Relaxed structures: KAlF4

Superlattices of KAlF4 and CsAlF4 were built with (001) interfaces. Each has n planes of K and then n of Cs, and n was varied. Indices refer to the conventional cell of the ordered crystal (I-4m2). Each stands free: its atoms and lattice relaxed, so the two kinds of layer share one in-plane lattice. The two pure crystals are given unstrained, in the same structure.

CsKAl2F8 (P-4m2), 1 + 1 superlattice, unstable to distortion according to a learned potential, relaxed in PBEsol (GPAW):
{"group": "P-4m2", "cell": {"a": 7.416, "c": 3.902}, "sites": [["Al", "2g", 0, 0.5, 0.7109], ["Cs", "1b", 0.5, 0.5, 0], ["F", "4j", 0, 0.2998, 0.9279], ["F", "4k", 0.193, 0.5, 0.4747], ["K", "1d", 0, 0, 0.5]]}

CsKAl2F8 (P-4m2), 2 + 2 superlattice, relaxed in r2SCAN (VASP):
{"group": "P-4m2", "cell": {"a": 7.318, "c": 7.716}, "sites": [["Al", "1a", 0, 0, 0], ["Al", "1d", 0, 0, 0.5], ["Al", "2f", 0.5, 0.5, 0.2831], ["Cs", "2g", 0, 0.5, 0.8767], ["F", "4j", 0, 0.1901, 0.1237], ["F", "4j", 0, 0.2014, 0.6071], ["F", "4k", 0.2991, 0.5, 0.608], ["F", "4k", 0.3059, 0.5, 0.1644], ["K", "2g", 0, 0.5, 0.3799]]}

CsKAl2F8 (P-4m2), 2 + 2 superlattice, relaxed in PBEsol (GPAW):
{"group": "P-4m2", "cell": {"a": 7.377, "c": 7.709}, "sites": [["Al", "1a", 0, 0, 0], ["Al", "1d", 0, 0, 0.5], ["Al", "2f", 0.5, 0.5, 0.285], ["Cs", "2g", 0, 0.5, 0.8761], ["F", "4j", 0, 0.1925, 0.1224], ["F", "4j", 0, 0.2022, 0.6079], ["F", "4k", 0.2972, 0.5, 0.607], ["F", "4k", 0.3048, 0.5, 0.1659], ["K", "2g", 0, 0.5, 0.3797]]}

CsAlF4 (I-4m2), relaxed in r2SCAN (VASP):
{"group": "I-4m2", "cell": {"a": 7.533, "c": 4.041}, "sites": [["Al", "2b", 0, 0, 0.5], ["Cs", "2d", 0, 0.5, 0.75], ["F", "8i", 0, 0.1882, 0.2738]]}

CsAlF4 (I-4m2), relaxed in PBEsol (GPAW):
{"group": "I-4m2", "cell": {"a": 7.573, "c": 4.03}, "sites": [["Al", "2b", 0, 0, 0.5], ["Cs", "2d", 0, 0.5, 0.75], ["F", "8i", 0, 0.1905, 0.2744]]}
